Relaxed structures: amorphous Si50B24Mg19Al7 oxide

A learned potential made each cell by melting and quenching, and DFT then relaxed it at 0 K.

A cell of the glass, with its volume free (Al3B9Mg7O63Si19), relaxed in r2SCAN+rVV10:
101
Lattice="10.9444 0 0 0 10.9444 0 0 0 10.9444" pbc="T T T"
Si 7.702 1.095 0.009
O 2.883 1.91 0.353
O 1.039 3.752 0.688
O 5.618 4.73 0.705
Si 10.188 8.574 0.658
O 9.541 5.438 0.921
Si 4.176 5.339 0.968
O 8.828 7.777 1.075
O 1.878 10.393 1.11
O 8.571 1.188 1.378
Si 2.283 2.985 1.379
Mg 6.255 7.7 1.588
B 8.869 6.494 1.695
O 3.324 4.227 1.83
Mg 0.393 5.416 1.879
O 0.119 0.715 1.962
O 7.499 6.098 2.017
O 4.395 6.631 1.97
O 10.81 9.225 2.018
B 0.822 10.421 2.046
B 3.188 7.252 2.443
Si 9.691 1.259 2.548
O 2.087 6.496 2.651
O 3.347 8.569 2.695
O 2.349 2.217 2.842
O 6.992 3.922 2.828
O 5.055 2.143 2.937
O 9.768 6.498 2.916
O 9.901 2.744 3.149
B 7.354 5.193 3.062
O 6.507 8.489 3.286
O 0.652 4.351 3.543
O 1.289 10.181 3.495
Si 3.671 1.619 3.608
O 3.755 0.017 3.668
Mg 2.498 4.876 3.736
Si 2.814 9.67 3.737
O 9.313 0.231 3.834
Si 6.244 2.857 3.796
B 10.807 3.362 4.015
Mg 10.4 9.432 4.019
B 7.333 8.967 4.157
O 7.296 1.755 4.291
O 7.709 5.65 4.313
Si 8.954 6.682 4.317
O 8.639 8.295 4.428
O 7.201 10.117 4.903
Si 8.077 0.52 4.96
O 5.596 3.691 4.992
O 3.618 2.216 5.113
O 2.86 8.959 5.209
O 10.816 2.993 5.342
O 3.411 4.621 5.366
B 4.328 3.563 5.59
O 9.889 6.252 5.559
O 0.197 8.605 5.706
Si 1.816 8.479 6.309
O 8.661 0.821 6.398
O 1.526 6.799 6.385
Si 10.809 7.15 6.502
O 1.056 1.07 6.729
Si 0.348 2.531 6.812
Mg 2.925 1.882 6.907
O 4.446 3.226 7.054
Mg 2.616 5.171 7.051
O 1.571 3.435 7.479
O 7.144 2.702 7.65
O 1.788 9.104 7.741
O 3.221 0.214 7.767
Al 8.601 1.818 7.814
O 10.135 2.662 7.945
O 10.385 7.191 8.013
Si 5.63 2.851 8.124
O 10.411 10.39 8.146
Al 1.242 10.782 8.074
O 3.761 6.07 8.293
O 5.525 9.843 8.668
Si 4.398 0.036 8.848
O 5.151 1.485 8.848
O 8.009 9.333 8.999
O 1.616 5.583 9.147
O 5.568 4.025 9.234
Si 9.311 10.251 9.246
B 3.011 5.902 9.338
Al 0.162 6.52 9.435
O 8.637 0.922 9.504
Mg 0.717 3.697 9.482
O 1.318 0.66 9.657
O 10.16 5.01 9.675
Si 6.581 9.406 9.844
O 7.881 4.821 10.262
O 3.728 10.654 10.291
Si 6.517 4.019 10.523
B 9.16 5.061 10.592
O 3.352 5.869 10.68
O 6.18 8.168 10.717
O 9.865 9.871 10.712
Si 2.379 0.401 10.843
O 6.937 2.499 10.885
O 0.215 7.507 10.863
O 6.796 10.725 10.881

A cell of the glass, with its volume free (Al3B9Mg7O63Si19), relaxed in r2SCAN+rVV10:
101
Lattice="10.8837 0 0 0 10.8837 0 0 0 10.8837" pbc="T T T"
Mg 5.28 4 0.084
Si 10.606 2.024 0.168
O 9.608 5.472 0.329
B 2.603 8.629 0.344
O 0.845 0.772 0.429
O 3.51 4.991 0.491
O 6.1 7.928 0.497
O 7.314 10.35 0.548
Si 6.007 9.519 0.708
O 6.984 4.752 0.778
Al 8.933 10.764 0.794
O 3.684 1.324 1.096
O 10.691 7.745 1.082
O 1.11 5.409 1.19
Si 10.6 6.172 1.425
O 10.628 2.525 1.747
O 2.988 8.732 1.668
O 5.172 3.084 1.837
Si 2.48 4.756 1.752
Mg 1.671 1.597 2.029
B 4.312 2.102 2.118
O 5.313 9.834 2.132
O 2.436 3.277 2.241
O 9.267 0.418 2.402
Mg 6.759 3.922 2.542
Si 4.104 9.025 2.822
Si 9.473 1.941 2.905
O 3.083 5.708 2.898
O 8.267 2.939 2.987
O 10.154 6.021 2.954
O 4.246 1.554 3.393
O 4.688 7.662 3.435
O 1.773 0.886 3.928
O 5.648 5.256 3.896
Si 4.239 6.176 3.861
O 3.592 9.934 4.082
Si 3.357 0.631 4.328
O 10.31 1.844 4.318
O 8.01 6.083 4.358
Si 9.586 6.436 4.399
O 9.629 8.025 4.646
Si 0.476 0.85 5.025
O 0.055 10.169 5.048
Si 6.739 5.557 5.148
O 3.598 6.18 5.337
O 10.365 5.578 5.517
O 4.919 2.988 5.686
Si 9.767 9.256 5.684
O 7.193 1.542 5.806
O 3.503 1.147 5.882
O 7.163 4.197 5.892
O 8.467 10.173 5.916
O 6.022 6.62 6.132
B 3.805 2.503 6.284
Si 6.405 2.839 6.329
O 0.951 1.254 6.485
Si 4.501 6.302 6.682
B 10.605 5.145 6.793
Si 7.83 0.446 6.874
O 10.1 8.606 7.134
O 3.081 3.06 7.285
O 10.552 3.919 7.303
O 4.609 4.915 7.43
O 3.836 7.424 7.586
Mg 2.594 0.658 7.674
O 1.684 8.351 7.694
B 3.034 8.515 7.701
O 8.888 1.242 7.828
O 0.001 6.141 7.8
O 3.628 9.741 7.827
O 6.624 10.762 7.769
Mg 10.756 1.982 7.935
O 6.267 2.647 7.944
Si 0.225 7.763 8.046
B 3.667 4.174 8.21
Al 5.305 9.962 8.532
O 4.379 1.111 8.782
O 6.019 8.373 8.775
B 5.244 2.357 8.92
O 2.729 5.14 8.888
O 1.217 0.427 9.012
Mg 10.43 4.616 9.2
Mg 7.873 2.149 9.33
O 4.376 3.456 9.258
O 8.487 4.027 9.51
O 10.814 7.795 9.621
O 7.646 6.505 9.796
O 0.217 2.941 9.858
O 5.052 6.116 9.856
Si 6.222 7.268 9.877
Si 3.431 6.01 10.077
O 5.981 2.084 10.216
B 1.333 10.843 10.248
O 4.994 10.138 10.414
O 2.817 7.46 10.494
Al 4.624 0.964 10.564
Si 8.101 5.151 10.588
O 2.003 9.676 10.592
O 9.152 1.389 10.725
B 10.446 8.433 10.784
O 9.913 9.643 10.806

A cell of the glass, with its volume free (Al2B10Mg7O63Si19), relaxed in r2SCAN+rVV10:
101
Lattice="10.7602 0 0 0 10.7602 0 0 0 10.7602" pbc="T T T"
O 10.121 2.287 0.309
O 1.815 6.672 0.308
Si 6.722 3.213 0.507
O 0.723 9.04 0.522
B 4.57 1.514 0.739
Si 0.868 1.621 0.724
O 2.008 2.747 0.827
Si 0.464 7.453 0.781
Si 9.473 3.653 1.061
O 8.11 6.665 1.125
O 5.432 2.539 1.259
O 4.146 0.486 1.438
O 7.957 3.199 1.538
O 8.447 0.251 1.624
O 6.905 8.957 2.039
O 0.808 0.979 2.182
O 10.473 4.023 2.235
O 0.265 7.213 2.325
Si 7.283 7.404 2.277
O 5.855 6.548 2.399
Si 7.327 10.408 2.642
B 4.395 0.398 2.897
Mg 2.21 2.24 2.93
O 6.002 0.522 2.992
Mg 10.01 0.275 3.176
Mg 5.654 2.472 3.354
B 5.742 5.676 3.4
O 3.916 9.931 3.389
O 3.924 1.608 3.514
B 10.392 3.506 3.548
O 5.126 4.467 3.587
O 9.63 2.277 3.735
O 7.991 7.376 3.739
Si 0.558 7.925 3.78
O 10.659 9.348 3.882
O 1.016 3.359 4.114
O 2.176 8.005 4.054
O 8.146 10.394 4.106
O 7.053 3.391 4.45
O 9.627 4.507 4.437
O 6.519 5.775 4.586
Si 3.228 9.117 4.571
O 0.064 6.636 4.712
B 6.088 4.331 4.836
B 9.776 5.813 4.859
B 7.567 6.831 4.986
Al 8.646 2.867 5.114
O 4.422 8.306 5.355
Si 0.975 3.131 5.744
O 8.712 6.229 5.674
O 2.477 10.067 5.666
Si 7.781 10.715 5.7
O 7.889 1.514 5.948
O 1.985 1.904 5.976
O 6.949 7.604 6.022
O 6.297 10.108 5.985
O 5.414 4.157 6.051
Si 5.724 8.615 6.246
O 10.226 2.829 6.258
O 1.558 4.455 6.512
Si 2.069 0.455 6.707
O 8.866 10.049 6.76
O 0.554 0.201 7.275
O 7.826 4.116 7.278
Si 6.217 4.095 7.43
Mg 8.583 5.983 7.612
O 1.276 6.927 7.671
Si 9.807 0.056 7.838
Si 1.012 5.299 7.771
O 5.272 8.437 7.799
O 3.141 0.566 7.882
Mg 9.393 3.197 7.981
O 10.236 5.02 8.033
O 5.743 2.8 8.269
O 5.847 5.448 8.286
B 1.976 7.771 8.44
O 9.198 1.369 8.558
O 6.067 0.496 8.772
O 1.642 9.001 8.819
B 6.337 1.783 8.961
O 3.226 7.202 9.006
Al 4.33 0.28 9.067
O 1.943 4.848 9.073
Si 4.666 8.19 9.249
O 9.963 9.902 9.253
O 7.976 6.373 9.48
Si 6.415 5.922 9.735
O 4.178 9.528 9.902
Si 0.713 9.822 9.894
O 7.168 2.156 10.075
Mg 3.103 3.295 10.116
Si 2.772 5.889 10.09
O 1.155 0.589 10.231
O 4.193 1.685 10.182
O 5.555 7.223 10.174
Mg 8.735 0.827 10.489
O 10.051 7.035 10.533
O 3.907 4.969 10.606
O 6.432 4.67 10.735
O 9.274 4.799 10.736
B 8.89 6.237 10.726

A cell of the glass, with its volume free (Al3B9Mg8O64Si19), relaxed in r2SCAN+rVV10:
103
Lattice="11.1019 0 0 0 11.1019 0 0 0 11.1019" pbc="T T T"
O 5.062 2.211 0.022
O 0.127 0.292 0.299
O 10.811 3.077 0.262
O 2.702 3.075 0.445
O 1.179 9.133 0.585
O 8.963 1.348 0.707
O 6.299 8.037 0.697
Mg 10.167 9.549 0.719
Al 1.722 10.861 0.652
O 6.531 3.903 0.819
O 0.729 6.828 1.009
B 1.538 8.027 1.253
B 10.404 6.612 1.396
O 9.634 7.688 1.407
Mg 7.843 2.684 1.465
O 10.034 5.378 1.66
Mg 7.81 7.056 1.747
B 6.132 9.01 1.735
Al 10.87 3.828 1.841
O 4.993 9.667 1.928
Si 2.752 3.554 2.008
O 2.545 7.991 2.168
O 1.374 4.329 2.346
O 3.954 4.608 2.337
O 2.294 10.864 2.389
O 7.307 9.024 2.493
O 9.792 10.203 2.482
Mg 9.78 1.051 2.666
Mg 5.81 4.126 2.712
O 0.486 1.672 2.765
O 9.409 3.151 2.762
Al 3.459 9.52 2.754
O 7.004 5.758 2.921
Mg 3.458 6.356 2.91
O 3.011 2.251 2.979
O 6.632 2.346 3.012
O 7.898 0.406 3.324
Si 1.872 1.136 3.331
Si 8.468 9.916 3.344
B 6.771 1.181 3.65
O 4.711 7.42 3.806
B 9.12 3.506 4.092
O 8.783 4.747 4.498
Si 7.368 5.581 4.502
O 3.584 9.621 4.465
O 5.917 0.669 4.602
O 8.77 9.372 4.771
O 1.84 0.755 4.894
O 6.18 4.435 4.918
Si 4.684 8.541 4.939
O 9.221 2.48 4.972
O 6.067 9.407 5.171
B 6.249 10.754 5.449
O 7.379 6.804 5.466
O 3.983 5.349 5.905
Mg 7.765 8.516 6.092
Si 5.305 4.438 6.306
Si 2.115 0.251 6.407
O 1.988 7.109 6.364
O 4.447 7.927 6.431
O 1.778 9.773 6.509
Si 9.241 2.503 6.624
O 6.902 10.936 6.621
O 4.655 3.023 6.705
Si 3.511 6.637 6.727
O 3.605 0.657 6.885
O 9.778 0.964 6.864
O 7.686 2.351 7.177
O 10.845 8.193 7.223
Si 1.369 8.382 7.185
O 10.092 3.618 7.321
O 1.173 0.99 7.511
O 6.189 5.098 7.474
Si 7.066 0.985 7.776
Si 4.262 1.864 7.764
B 10.083 9.137 7.836
O 8.697 8.999 7.884
Si 10.795 0.689 8.072
O 3.616 6.31 8.309
O 5.62 1.266 8.394
O 10.686 10.204 8.444
O 1.978 8.309 8.707
O 7.924 0.241 8.923
O 3.36 2.34 9.025
Si 6.714 5.077 9.032
Mg 10.067 4.412 9.079
O 10.394 1.599 9.347
O 8.23 4.786 9.315
O 6.501 9.154 9.328
Si 8.012 9.759 9.266
Si 3.065 7.338 9.421
O 5.686 3.983 9.694
O 6.316 6.54 9.678
O 0.174 5.627 10.029
O 4.246 8.171 10.129
Si 5.849 7.963 10.195
O 8.852 9.401 10.517
Si 3.521 1.997 10.619
O 2.391 6.49 10.619
B 1.06 6.182 10.765
O 2.978 0.506 10.882
B 5.772 3.391 10.918
Si 10.325 1.586 10.975

A cell of the glass, with its volume free (Al3B9Mg7O63Si19), relaxed in r2SCAN+rVV10:
101
Lattice="11.0836 0 0 0 11.0836 0 0 0 11.0836" pbc="T T T"
O 3.18 7.959 0.016
O 0.457 3.877 0.282
Si 2.088 6.817 0.338
O 1.694 10.634 0.81
O 0.668 7.291 0.912
Mg 2.517 3.544 1.069
B 8.612 8.067 1.087
O 2.702 5.598 1.25
O 9.312 2.765 1.322
O 7.45 8.861 1.305
Si 10.395 3.869 1.517
O 9.911 5.395 1.626
O 4.049 0.23 1.716
Si 2.476 0.212 2.025
O 5.9 2.187 1.975
Si 10.618 6.804 1.958
O 1.992 1.823 2.144
B 3.819 5.437 2.12
Mg 7.866 1.945 2.174
O 9.411 7.862 2.233
O 4.656 6.459 2.443
O 3.982 4.154 2.475
O 6.62 10.933 2.516
Si 5.305 0.825 2.552
B 4.184 7.788 2.61
O 5.145 8.775 2.581
Si 6.661 9.277 2.653
O 0.309 3.611 2.827
O 2.895 8.009 2.779
Mg 5.684 3.635 3.308
Si 0.907 2.221 3.352
O 0.279 6.664 3.395
O 2.003 10.659 3.441
O 10.92 0.981 3.486
O 7.592 2.971 3.806
O 7.41 8.874 3.997
O 4.795 1.007 4.086
Mg 1.563 8.045 4.095
O 10.98 9.311 4.175
Si 0.535 10.752 4.217
O 9.36 4.899 4.478
O 1.695 2.36 4.743
O 6.57 5.004 4.728
Mg 9.266 8.461 4.714
Al 10.86 5.686 4.77
Si 8.03 4.101 4.857
O 1.322 5.096 5.285
O 4.411 9.671 5.272
O 4.055 5.006 5.449
Si 4.616 0.198 5.517
O 0.852 0.091 5.749
O 2.718 7.357 5.713
Mg 6.457 8.949 5.749
O 10.466 7.067 5.847
Si 5.542 5.55 5.91
Si 2.644 5.69 5.931
Si 1.821 1.369 6.038
O 5.424 7.155 5.951
O 3.312 0.85 6.207
O 5.885 0.535 6.433
O 8.156 3.656 6.402
O 8.264 8.807 6.351
Al 4.095 8.301 6.491
B 10.543 6.895 7.22
O 6.029 4.854 7.288
O 1.349 2.119 7.356
O 5.273 9.167 7.477
O 2.619 5.481 7.554
B 8.43 8.905 7.681
Si 7.28 3.876 7.766
O 9.476 6.307 7.843
O 0.625 7.188 7.874
Al 5.975 0.997 8.143
O 9.655 9.307 8.149
O 6.847 2.475 8.349
O 3.162 7.883 8.417
O 10.434 0.724 8.489
Si 2.009 6.659 8.468
O 7.396 8.614 8.55
B 6.062 9.321 8.631
Si 0.528 1.784 8.703
O 4.389 1.601 8.775
O 8.164 4.663 8.884
B 9.277 5.44 8.893
O 0.001 3.243 9.11
O 6.387 10.666 9.054
Si 10.107 10.384 9.286
B 3.951 2.34 9.694
O 0.524 9.825 9.707
O 3.155 10.166 9.73
O 1.555 1.179 9.826
O 5.394 8.647 9.825
Si 3.804 8.685 9.785
O 10.223 5.254 9.887
O 1.865 6.11 9.969
B 10.958 4.14 10.1
Si 1.73 10.705 10.275
Mg 7.662 9.302 10.394
O 9.088 10.589 10.462
O 3.533 3.078 10.613
O 8.852 7.704 10.954

A cell of the glass, with its volume free (Al3B9Mg7O63Si19), relaxed in r2SCAN+rVV10:
101
Lattice="10.975 0 0 0 10.975 0 0 0 10.975" pbc="T T T"
O 3.843 1.912 0.077
O 6.063 7.551 0.213
O 8.174 9.05 0.213
O 10.597 4.292 0.321
O 4.843 4.362 0.419
O 3.956 9.197 0.432
Mg 2.145 1.242 0.529
Si 5.107 2.749 0.464
O 3.678 6.67 0.677
O 2.232 4.55 0.764
Si 3.683 5.149 1.22
B 9.101 8.689 1.179
O 7.619 0.973 1.285
O 9.537 7.449 1.312
Si 0.852 4.116 1.441
O 2.595 0.015 1.94
O 1.013 2.56 1.906
Si 3.677 9.809 1.904
O 9.476 9.815 1.899
O 5.639 2.485 2.019
O 5.182 10.304 2.357
O 0.458 5.229 2.549
Si 6.923 1.698 2.578
O 3.884 5.097 2.813
O 3.116 8.881 3.121
O 7.978 2.672 3.334
O 0.116 0.279 3.443
Si 10.059 9.999 3.356
Al 0.754 1.952 3.577
O 5.951 7.301 3.584
B 5.589 10.631 3.596
O 10.934 8.668 3.683
O 6.485 0.657 3.771
Mg 1.977 10.471 3.788
B 6.17 6.123 3.959
Si 0.816 5.487 4.128
O 10.453 2.902 4.236
Mg 4.216 7.869 4.3
O 2.254 1.441 4.43
O 1.874 4.338 4.51
Al 3.617 4.591 4.459
O 6.274 4.971 4.458
O 1.616 6.919 4.543
O 8.899 10.086 4.502
Si 8.923 2.749 4.653
O 5.078 9.955 4.713
O 10.423 5.81 4.902
Si 0.694 8.156 5.01
O 4.195 3.162 5.344
O 4.011 6.132 5.37
O 1.513 9.537 5.546
O 8.671 1.471 5.603
Si 3.17 1.931 5.718
O 8.473 3.957 5.667
Si 8.981 10.911 5.896
B 4.786 10.453 5.993
O 4.137 0.654 6.146
Mg 6.553 4.202 6.201
Al 9.836 4.941 6.266
O 10.813 8.274 6.416
O 10.497 10.761 6.496
B 3.471 6.386 6.607
B 0.486 9.689 6.664
O 2.144 2.228 6.92
O 0.157 4.073 6.923
O 3.369 7.726 6.959
O 5.11 9.563 6.985
O 7.853 10.486 6.996
O 3.065 5.31 7.327
O 9.12 6.029 7.479
Si 0.995 3.024 7.801
O 6.793 4.88 7.981
Si 4.135 8.753 8.005
O 0.949 9.749 7.998
Mg 9.946 7.776 8.121
B 2.375 5.159 8.525
O 0.026 2.072 8.612
Si 8.082 5.493 8.635
Si 7.986 10.191 8.598
O 3.338 9.959 8.713
Mg 10.698 0.246 8.841
O 9.455 9.571 8.792
O 1.853 3.97 8.862
O 6.842 9.125 9.051
O 4.565 7.77 9.213
O 2.278 6.267 9.308
Si 1.871 9.802 9.358
O 7.941 0.573 9.499
O 10.963 6.879 9.505
O 8.066 6.859 9.61
O 8.946 4.591 9.734
B 1.306 7.145 9.651
O 1.722 8.376 10.104
O 1.27 0.043 10.187
Si 7.248 8.128 10.285
O 6.438 2.493 10.49
B 9.581 3.669 10.543
Si 7.738 1.581 10.754
O 9.133 2.443 10.809
Si 4.493 7.777 10.849
Mg 9.852 6.215 10.927
